Relaxed structures from a DFT study of CH3CH2CH2CH2 adsorbed on Si-terminated hexagonal MoSi2(10-11)

They can include metastable forms and reference structures, such as a clean host or a free molecule. Learned potentials proposed many of the starting structures, and made any amorphous part.

A slab (C4H9Mo18Si42), relaxed in rev-vdW-DF2 with the first 27 atoms held:
73
Lattice="10.3614 0 0 -1.1248 10.3002 0 0 0 25" pbc="T T F"
Si 4.466 0.665 6
Si 9.451 2.389 6.018
Si 7.545 4.098 6
Si 2.169 5.822 6.018
Si 0.262 7.532 6
Si 5.248 9.255 6.018
Si 1.502 1.751 6.596
Si 4.58 5.184 6.596
Si 7.659 8.617 6.596
Si 7.383 1.099 7.139
Mo 5.476 2.832 7.148
Si 0.1 4.532 7.139
Mo 8.555 6.265 7.148
Si 3.179 7.965 7.139
Mo 1.273 9.699 7.148
Mo 9.818 0.487 7.717
Mo 2.536 3.92 7.717
Mo 5.614 7.354 7.717
Si 3.408 1.566 8.296
Mo 8.417 3.292 8.287
Si 6.487 4.999 8.296
Mo 1.134 6.726 8.287
Si -0.796 8.433 8.296
Mo 4.213 10.159 8.287
Si 0.491 2.657 8.839
Si 3.57 6.09 8.839
Si 6.649 9.524 8.839
Si 1.386 0.37 9.378
Si 6.365 2.117 9.417
Si 4.464 3.806 9.375
Si 9.438 5.516 9.425
Si 7.548 7.24 9.387
Si 2.171 8.975 9.425
Si 8.765 1.475 10.063
Si 1.493 4.907 10.079
Si 4.565 8.337 10.066
Mo 2.344 2.555 10.48
Mo 5.42 5.986 10.482
Si 0.097 7.672 10.504
Si 4.269 0.84 10.576
Si 7.359 4.264 10.589
Mo 8.487 9.414 10.562
Mo 6.674 0.205 11.137
Mo 9.789 3.618 11.181
Mo 2.51 7.052 11.182
Mo 5.266 3.05 11.604
Mo 8.347 6.466 11.626
Mo 1.077 9.91 11.613
Si 0.313 1.262 11.822
Si 3.399 4.705 11.831
Si 6.437 8.129 11.809
Si 7.653 2.378 12.232
Si 0.406 5.807 12.228
Si 3.476 9.266 12.209
Si -0.672 8.379 12.713
Si 8.649 0.121 12.779
Si 3.252 1.734 12.822
Si 1.504 3.428 12.838
Si 6.297 5.148 12.82
Si 4.597 6.881 12.848
H 6.061 0.453 14.391
C 7.622 10.07 14.656
H 7.308 9.031 14.859
H 8.687 10.145 14.936
H 8.082 1.794 15.134
C 6.403 0.464 15.442
C 7.901 0.758 15.482
H 5.705 2.492 15.81
H 5.102 9.744 15.829
H 4.507 1.239 16.192
C 5.58 1.48 16.227
H 8.25 0.731 16.53
H 5.884 1.51 17.285

A slab (C4H9Mo18Si42), relaxed in rev-vdW-DF2 with the first 27 atoms held:
73
Lattice="10.3614 0 0 -1.1248 10.3002 0 0 0 25" pbc="T T F"
Si 4.466 0.665 6
Si 9.451 2.389 6.018
Si 7.545 4.098 6
Si 2.169 5.822 6.018
Si 0.262 7.532 6
Si 5.248 9.255 6.018
Si 1.502 1.751 6.596
Si 4.58 5.184 6.596
Si 7.659 8.617 6.596
Si 7.383 1.099 7.139
Mo 5.476 2.832 7.148
Si 0.1 4.532 7.139
Mo 8.555 6.265 7.148
Si 3.179 7.965 7.139
Mo 1.273 9.699 7.148
Mo 9.818 0.487 7.717
Mo 2.536 3.92 7.717
Mo 5.614 7.354 7.717
Si 3.408 1.566 8.296
Mo 8.417 3.292 8.287
Si 6.487 4.999 8.296
Mo 1.134 6.726 8.287
Si -0.796 8.433 8.296
Mo 4.213 10.159 8.287
Si 0.491 2.657 8.839
Si 3.57 6.09 8.839
Si 6.649 9.524 8.839
Si 1.391 0.373 9.387
Si 6.374 2.108 9.425
Si 4.465 3.803 9.378
Si 9.444 5.55 9.417
Si 7.543 7.24 9.375
Si 2.156 8.95 9.425
Si 8.768 1.47 10.066
Si 1.483 4.908 10.063
Si 4.572 8.34 10.079
Si 4.301 0.805 10.504
Mo 5.423 5.989 10.48
Mo 8.498 9.419 10.481
Mo 2.329 2.546 10.562
Si 7.347 4.273 10.576
Si 0.077 7.697 10.589
Mo 9.753 3.638 11.137
Mo 6.714 0.186 11.183
Mo 2.507 7.052 11.181
Mo 5.28 3.044 11.613
Mo 8.345 6.483 11.604
Mo 1.064 9.899 11.626
Si 0.279 1.262 11.807
Si 3.391 4.694 11.825
Si 6.478 8.138 11.831
Si 7.68 2.4 12.21
Si 0.371 5.811 12.232
Si 3.485 9.241 12.228
Si 3.532 1.512 12.713
Si 8.801 0.014 12.848
Si 1.365 3.553 12.779
Si 6.331 5.168 12.822
Si 4.582 6.861 12.838
Si 9.376 8.582 12.82
H 9.149 3.927 14.396
C 1.454 3.188 14.655
H 1.109 2.158 14.85
H 2.52 3.229 14.938
H 0.846 5.228 15.138
C 9.492 3.945 15.447
C 0.636 4.197 15.484
H 8.856 5.999 15.782
H 9.285 2.937 15.851
H 7.62 4.792 16.186
C 8.7 4.999 16.216
H 0.987 4.159 16.531
H 9.007 5.038 17.273

A slab (C4H9Mo18Si42), relaxed in rev-vdW-DF2 with the first 27 atoms held:
73
Lattice="10.3614 0 0 -1.1248 10.3002 0 0 0 25" pbc="T T F"
Si 4.466 0.665 6
Si 9.451 2.389 6.018
Si 7.545 4.098 6
Si 2.169 5.822 6.018
Si 0.262 7.532 6
Si 5.248 9.255 6.018
Si 1.502 1.751 6.596
Si 4.58 5.184 6.596
Si 7.659 8.617 6.596
Si 7.383 1.099 7.139
Mo 5.476 2.832 7.148
Si 0.1 4.532 7.139
Mo 8.555 6.265 7.148
Si 3.179 7.965 7.139
Mo 1.273 9.699 7.148
Mo 9.818 0.487 7.717
Mo 2.536 3.92 7.717
Mo 5.614 7.354 7.717
Si 3.408 1.566 8.296
Mo 8.417 3.292 8.287
Si 6.487 4.999 8.296
Mo 1.134 6.726 8.287
Si -0.796 8.433 8.296
Mo 4.213 10.159 8.287
Si 0.491 2.657 8.839
Si 3.57 6.09 8.839
Si 6.649 9.524 8.839
Si 1.385 0.373 9.375
Si 6.36 2.083 9.424
Si 4.469 3.807 9.387
Si 9.454 5.542 9.425
Si 7.543 7.237 9.378
Si 2.161 8.983 9.418
Si 8.775 1.474 10.079
Si 1.486 4.904 10.068
Si 4.561 8.342 10.063
Mo 2.341 2.552 10.479
Si 7.381 4.239 10.502
Mo 8.502 9.422 10.48
Si 4.281 0.83 10.588
Mo 5.407 5.98 10.564
Si 0.065 7.707 10.575
Mo 2.469 7.071 11.138
Mo 6.711 0.187 11.18
Mo 9.795 3.62 11.185
Mo 5.269 3.032 11.626
Mo 8.359 6.478 11.612
Mo 1.063 9.917 11.604
Si 0.319 1.27 11.828
Si 3.359 4.695 11.809
Si 6.468 8.126 11.826
Si 7.69 2.373 12.229
Si 0.399 5.841 12.214
Si 3.451 9.248 12.232
Si 6.617 4.941 12.712
Si 3.221 1.715 12.818
Si 1.519 3.442 12.842
Si 4.439 6.995 12.786
Si 9.409 8.601 12.823
Si 7.658 10.292 12.838
H 1.941 7.748 14.437
C 4.549 6.595 14.653
H 4.183 5.571 14.831
H 5.623 6.593 14.911
H 2.006 5.375 15.297
H 4.137 8.636 15.28
C 2.276 7.544 15.469
C 3.805 7.614 15.54
H 0.588 6.24 15.91
C 1.688 6.214 15.936
H 1.865 8.363 16.083
H 4.123 7.449 16.585
H 1.994 5.981 16.969

A slab (C4H9Mo18Si42), relaxed in rev-vdW-DF2 with the first 27 atoms held:
73
Lattice="10.3614 0 0 -1.1248 10.3002 0 0 0 25" pbc="T T F"
Si 4.466 0.665 6
Si 9.451 2.389 6.018
Si 7.545 4.098 6
Si 2.169 5.822 6.018
Si 0.262 7.532 6
Si 5.248 9.255 6.018
Si 1.502 1.751 6.596
Si 4.58 5.184 6.596
Si 7.659 8.617 6.596
Si 7.383 1.099 7.139
Mo 5.476 2.832 7.148
Si 0.1 4.532 7.139
Mo 8.555 6.265 7.148
Si 3.179 7.965 7.139
Mo 1.273 9.699 7.148
Mo 9.818 0.487 7.717
Mo 2.536 3.92 7.717
Mo 5.614 7.354 7.717
Si 3.408 1.566 8.296
Mo 8.417 3.292 8.287
Si 6.487 4.999 8.296
Mo 1.134 6.726 8.287
Si -0.796 8.433 8.296
Mo 4.213 10.159 8.287
Si 0.491 2.657 8.839
Si 3.57 6.09 8.839
Si 6.649 9.524 8.839
Si 1.386 0.37 9.378
Si 6.365 2.117 9.417
Si 4.464 3.806 9.375
Si 9.438 5.516 9.425
Si 7.548 7.24 9.387
Si 2.171 8.975 9.425
Si 8.765 1.475 10.062
Si 1.493 4.907 10.079
Si 4.565 8.337 10.066
Mo 2.344 2.555 10.48
Mo 5.42 5.986 10.481
Si 0.097 7.672 10.504
Si 4.269 0.839 10.576
Si 7.359 4.264 10.589
Mo 8.487 9.414 10.562
Mo 6.674 0.205 11.137
Mo 9.789 3.618 11.181
Mo 2.51 7.053 11.183
Mo 5.266 3.05 11.604
Mo 8.347 6.466 11.626
Mo 1.077 9.911 11.613
Si 0.313 1.262 11.823
Si 3.399 4.705 11.831
Si 6.437 8.129 11.809
Si 7.653 2.379 12.23
Si 0.406 5.808 12.228
Si 3.476 9.267 12.21
Si -0.672 8.38 12.714
Si 8.649 0.121 12.778
Si 3.252 1.734 12.822
Si 1.504 3.428 12.838
Si 6.297 5.148 12.82
Si 4.597 6.881 12.848
H 6.073 0.493 14.391
C 7.616 10.072 14.657
H 7.277 9.042 14.861
H 8.682 10.121 14.938
H 8.122 1.813 15.121
C 6.414 0.522 15.441
C 7.919 0.784 15.477
H 5.758 2.573 15.758
H 5.09 9.816 15.852
H 4.536 1.356 16.173
C 5.613 1.575 16.202
H 8.269 0.757 16.524
H 5.92 1.627 17.258

A slab (C4H9Mo18Si42), relaxed in rev-vdW-DF2 with the first 27 atoms held:
73
Lattice="10.3614 0 0 -1.1248 10.3002 0 0 0 25" pbc="T T F"
Si 4.466 0.665 6
Si 9.451 2.389 6.018
Si 7.545 4.098 6
Si 2.169 5.822 6.018
Si 0.262 7.532 6
Si 5.248 9.255 6.018
Si 1.502 1.751 6.596
Si 4.58 5.184 6.596
Si 7.659 8.617 6.596
Si 7.383 1.099 7.139
Mo 5.476 2.832 7.148
Si 0.1 4.532 7.139
Mo 8.555 6.265 7.148
Si 3.179 7.965 7.139
Mo 1.273 9.699 7.148
Mo 9.818 0.487 7.717
Mo 2.536 3.92 7.717
Mo 5.614 7.354 7.717
Si 3.408 1.566 8.296
Mo 8.417 3.292 8.287
Si 6.487 4.999 8.296
Mo 1.134 6.726 8.287
Si -0.796 8.433 8.296
Mo 4.213 10.159 8.287
Si 0.491 2.657 8.839
Si 3.57 6.09 8.839
Si 6.649 9.524 8.839
Si 1.39 0.373 9.387
Si 6.374 2.109 9.425
Si 4.465 3.804 9.378
Si 9.443 5.55 9.418
Si 7.543 7.239 9.375
Si 2.156 8.95 9.424
Si 8.768 1.47 10.067
Si 1.482 4.908 10.063
Si 4.571 8.341 10.079
Si 4.301 0.806 10.503
Mo 5.423 5.989 10.48
Mo 8.499 9.418 10.479
Mo 2.327 2.547 10.565
Si 7.347 4.273 10.575
Si 0.077 7.697 10.588
Mo 9.751 3.637 11.137
Mo 6.715 0.186 11.185
Mo 2.507 7.053 11.18
Mo 5.28 3.044 11.613
Mo 8.345 6.483 11.604
Mo 1.065 9.899 11.626
Si 0.28 1.262 11.809
Si 3.389 4.693 11.826
Si 6.476 8.136 11.827
Si 7.681 2.405 12.213
Si 0.371 5.814 12.232
Si 3.486 9.24 12.229
Si 3.536 1.509 12.713
Si 8.8 0.008 12.841
Si 1.36 3.561 12.786
Si 6.33 5.168 12.822
Si 4.578 6.859 12.838
Si 9.378 8.582 12.818
H 9.178 4.223 14.411
C 1.461 3.17 14.655
H 1.125 2.135 14.833
H 2.531 3.203 14.925
H 9.326 1.862 15.304
H 0.97 5.199 15.263
C 9.511 4.042 15.448
C 0.674 4.168 15.529
H 7.868 2.68 15.886
C 8.967 2.697 15.926
H 9.065 4.853 16.049
H 0.99 4.023 16.578
H 9.268 2.49 16.966
